Relaxed crystal structures

CrSe2 (P-3m1), relaxed in rev-vdW-DF2:
{"group": "P-3m1", "cell": {"a": 3.49, "c": 5.647}, "sites": [["Cr", "1a", 0, 0, 0], ["Se", "2d", "1/3", "2/3", 0.2565]]}
